Relaxed structures from a DFT study of a free-standing (001) film of 6 cation layers cut from antipolar orthorhombic (Pbca) Hf0.5Zr0.5O2; indexed on a 10.0 × 5.2 × 5.1 Å cell, Hf and Zr in alternate planes, with 5 H2O taken up on each face per 53 Å² cell

They can include metastable forms, forms that only their symmetry keeps from distorting, and reference structures, such as a clean host or a free molecule. Many lattices were held, and may come from another functional. Learned potentials proposed many of the starting structures, and made any amorphous part.

A film (20 H, 12 Hf, 58 O and 12 Zr atoms), relaxed in r2SCAN+rVV10:
102
Lattice="5.238 0 0 0 10.0239 0 0 0 35.2" pbc="T T F"
H 0.562 5.289 6.994
O 1.27 5.623 7.551
H 0.852 6.335 8.11
H 2.295 7.784 8.856
H 4.009 0.106 9.098
H 1.331 4.849 9.06
H 4.709 7.501 9.131
O 0.393 7.279 9.4
O 3.093 7.839 9.396
H 3.334 6.077 9.634
H 0.733 8.924 9.676
O 3.875 0.391 10.006
O 1.245 4.684 10.033
O 3.823 5.316 10.022
O 1.182 9.743 10.011
H 2.637 1.511 10.259
H 0.034 3.518 10.308
O 1.999 2.085 10.752
O 4.636 2.937 10.794
Hf 0.192 6.203 11.213
Zr 2.802 8.839 11.221
Hf 0.201 1.052 11.294
Zr 2.804 3.977 11.293
O 1.922 7.132 11.936
O 4.554 7.918 11.906
O 3.886 0.271 12.486
O 1.271 4.797 12.512
O 4.009 5.276 12.545
O 1.389 9.808 12.537
O 0.663 2.083 13.188
O 3.263 2.946 13.222
Hf 2.448 1.175 13.817
Zr 5.068 3.835 13.815
Hf 2.434 6.177 13.792
Zr 5.06 8.855 13.787
O 3.273 7.925 14.412
O 0.67 7.123 14.453
O 3.996 0.25 15.035
O 1.372 4.803 15.056
O 3.877 5.264 15.085
O 1.262 9.815 15.066
O 1.971 2.103 15.704
O 4.603 2.917 15.736
Hf 0.191 1.152 16.346
Zr 2.806 3.855 16.35
Hf 0.186 6.165 16.317
Zr 2.8 8.864 16.313
O 4.596 7.927 16.931
O 1.964 7.116 16.968
O 3.875 0.251 17.571
O 1.259 4.8 17.593
O 3.993 5.263 17.623
O 1.371 9.812 17.602
O 0.666 2.104 18.226
O 3.271 2.916 18.265
Hf 2.438 6.164 18.849
Zr 5.062 8.867 18.845
Hf 2.443 1.153 18.877
Zr 5.068 3.852 18.882
O 0.66 7.116 19.492
O 3.265 7.929 19.458
O 3.991 0.253 20.111
O 1.368 4.804 20.129
O 1.257 9.815 20.138
O 3.872 5.263 20.161
O 1.959 2.112 20.742
O 4.595 2.914 20.782
Hf 0.195 1.166 21.403
Zr 2.808 3.844 21.407
Hf 0.182 6.188 21.378
Zr 2.8 8.847 21.38
O 1.967 7.096 22.007
O 4.604 7.958 21.973
O 3.859 0.264 22.649
O 1.241 4.797 22.659
O 3.982 5.284 22.71
O 1.358 9.81 22.683
O 0.708 2.122 23.259
O 3.314 2.907 23.289
Hf 2.429 6.065 23.901
Zr 5.064 8.989 23.903
Hf 2.437 1.192 23.981
Zr 5.066 3.829 23.975
O 0.632 7.098 24.444
O 3.231 7.951 24.401
H 5.231 6.525 24.937
H 2.595 8.532 24.888
O 4.045 0.307 25.172
O 1.448 4.732 25.184
O 3.992 5.404 25.19
O 1.385 9.697 25.163
H 1.897 3.913 25.519
H 4.534 1.067 25.561
O 2.237 2.269 25.794
O 4.774 2.829 25.8
H 3.16 2.491 26.063
H 3.858 5.119 26.098
H 1.298 9.864 26.135
H 0.333 2.775 26.342
H 1.775 1.329 27.083
O 1.352 0.62 27.644
H 2.058 0.288 28.206

A film (20 H, 12 Hf, 58 O and 12 Zr atoms), relaxed in r2SCAN+rVV10:
102
Lattice="5.238 0 0 0 10.0239 0 0 0 35" pbc="T T F"
H 2.107 5.784 6.992
O 1.251 5.524 7.343
H 0.916 6.298 7.863
H 2.209 7.758 8.755
H 3.994 0.113 8.904
H 1.329 4.824 8.872
H 4.719 7.474 8.899
O 0.394 7.261 9.194
O 3.065 7.822 9.201
H 3.318 6.104 9.478
H 0.71 8.929 9.489
O 3.866 0.381 9.818
O 1.228 4.669 9.846
O 3.803 5.321 9.835
O 1.172 9.737 9.827
H 2.629 1.505 10.071
H 0.024 3.511 10.116
O 1.991 2.078 10.565
O 4.625 2.932 10.607
Hf 0.183 6.194 11.018
Zr 2.798 8.835 11.034
Hf 0.192 1.05 11.107
Zr 2.794 3.971 11.102
O 1.913 7.125 11.74
O 4.549 7.912 11.711
O 3.88 0.265 12.298
O 1.262 4.793 12.321
O 1.383 9.803 12.349
O 4.002 5.271 12.355
O 0.656 2.078 13
O 3.255 2.942 13.036
Hf 2.441 1.17 13.629
Zr 5.061 3.831 13.624
Hf 2.428 6.173 13.599
Zr 5.054 8.85 13.597
O 3.264 7.924 14.216
O 0.662 7.117 14.257
O 3.989 0.246 14.847
O 1.367 4.797 14.863
O 3.871 5.26 14.891
O 1.254 9.81 14.877
O 1.965 2.097 15.518
O 4.598 2.913 15.551
Hf 0.18 6.161 16.123
Zr 2.794 8.861 16.123
Hf 0.185 1.146 16.158
Zr 2.799 3.85 16.157
O 4.594 7.927 16.733
O 1.964 7.105 16.76
O 3.868 0.249 17.384
O 1.252 4.793 17.397
O 3.988 5.256 17.427
O 1.365 9.807 17.413
O 0.659 2.098 18.045
O 3.264 2.912 18.083
Hf 2.439 6.162 18.645
Hf 2.436 1.149 18.691
Zr 5.063 3.847 18.69
Zr 5.05 8.863 18.657
O 3.247 7.936 19.247
O 0.649 7.1 19.266
O 3.983 0.258 19.924
O 1.37 4.796 19.926
O 1.249 9.813 19.945
O 3.868 5.258 19.96
O 1.955 2.106 20.575
O 4.595 2.918 20.614
Hf 0.183 1.153 21.221
Zr 2.801 3.844 21.219
Hf 0.187 6.187 21.155
Zr 2.785 8.854 21.191
O 4.629 7.979 21.707
O 1.979 7.083 21.771
O 1.245 4.805 22.448
O 3.851 0.277 22.46
O 3.999 5.275 22.499
O 1.348 9.827 22.484
O 0.684 2.135 23.117
O 3.3 2.912 23.144
Zr 5.084 3.883 23.735
Hf 2.462 6.141 23.703
Zr 4.988 8.909 23.691
Hf 2.419 1.175 23.767
O 3.272 7.924 24.11
O 0.645 7.077 24.24
H 5.23 6.497 24.706
O 4.054 0.358 24.912
O 1.437 4.736 24.978
O 4.006 5.405 24.982
H 2.064 8.921 24.972
O 1.364 9.616 25.038
H 1.876 3.96 25.384
O 2.248 2.252 25.605
H 3.683 2.662 25.823
O 4.641 3.031 25.807
H 4.192 0.395 25.865
H 3.919 5.134 25.899
H 5.215 2.348 26.18
H 0.895 0.079 26.437
H 1.913 1.774 26.376
O 0.488 0.649 27.172
H 0.63 0.2 28.008

A film (20 H, 12 Hf, 58 O and 12 Zr atoms), relaxed in r2SCAN+rVV10:
102
Lattice="5.238 0 0 0 10.0239 0 0 0 35.2" pbc="T T F"
H 1.994 5.212 7.002
O 2.137 5.66 7.838
H 1.73 5.09 8.573
H 0.715 6.784 8.637
H 2.652 7.356 8.823
H 3.942 0.121 9.106
H 3.672 5.405 9.146
H 4.181 7.673 9.185
O 3.224 8.041 9.197
O 0.379 7.262 9.406
H 0.748 8.972 9.623
O 3.856 0.392 10.023
H 0.56 3.907 10.037
O 1.26 4.602 9.97
O 1.187 9.749 10.026
O 3.809 5.368 10.099
H 2.631 1.484 10.305
O 1.979 2.061 10.775
O 4.589 2.91 10.903
Hf 0.204 6.185 11.243
Hf 0.16 1.126 11.305
Zr 2.873 3.896 11.319
Zr 2.775 8.893 11.271
O 1.94 7.145 11.891
O 4.56 7.923 11.863
O 3.86 0.261 12.507
O 1.274 4.813 12.526
O 4.008 5.288 12.551
O 1.377 9.814 12.559
O 0.641 2.068 13.239
O 3.229 2.967 13.303
Zr 5.074 3.84 13.819
Hf 2.439 6.164 13.788
Zr 5.058 8.855 13.788
Hf 2.433 1.173 13.852
O 0.666 7.117 14.432
O 3.264 7.929 14.393
O 3.99 0.246 15.047
O 1.371 4.801 15.064
O 3.876 5.269 15.086
O 1.251 9.807 15.081
O 1.971 2.088 15.742
O 4.61 2.924 15.762
Hf 0.183 6.161 16.318
Zr 2.795 8.859 16.318
Hf 0.181 1.15 16.362
Zr 2.807 3.851 16.353
O 4.594 7.924 16.925
O 1.961 7.11 16.963
O 3.869 0.244 17.58
O 1.254 4.796 17.596
O 3.989 5.261 17.625
O 1.368 9.805 17.611
O 0.655 2.093 18.247
O 3.262 2.915 18.275
Hf 2.438 1.149 18.884
Zr 5.063 3.848 18.885
Hf 2.433 6.158 18.851
Zr 5.057 8.862 18.851
O 0.654 7.11 19.491
O 3.258 7.925 19.458
O 3.984 0.247 20.116
O 1.363 4.799 20.132
O 1.251 9.809 20.144
O 3.866 5.258 20.162
O 1.955 2.105 20.751
O 4.59 2.911 20.789
Hf 0.189 1.161 21.407
Zr 2.802 3.839 21.41
Hf 0.176 6.182 21.381
Zr 2.794 8.842 21.383
O 1.961 7.089 22.008
O 4.599 7.954 21.973
O 3.852 0.259 22.654
O 1.234 4.791 22.661
O 3.975 5.279 22.712
O 1.352 9.804 22.688
O 0.7 2.114 23.265
O 3.305 2.902 23.294
Hf 2.422 6.059 23.903
Zr 5.057 8.984 23.906
Hf 2.431 1.187 23.985
Zr 5.059 3.823 23.978
O 0.624 7.092 24.444
O 3.224 7.945 24.4
H 5.224 6.519 24.938
H 2.587 8.526 24.887
O 4.037 0.299 25.177
O 1.441 4.727 25.187
O 3.985 5.399 25.194
O 1.379 9.69 25.165
H 1.89 3.909 25.523
H 4.527 1.06 25.564
O 2.229 2.261 25.799
O 4.767 2.822 25.803
H 3.151 2.484 26.069
H 3.852 5.114 26.102
H 1.298 9.852 26.139
H 0.331 2.765 26.338
H 1.78 1.31 27.093
O 1.372 0.592 27.652
H 2.089 0.259 28.198
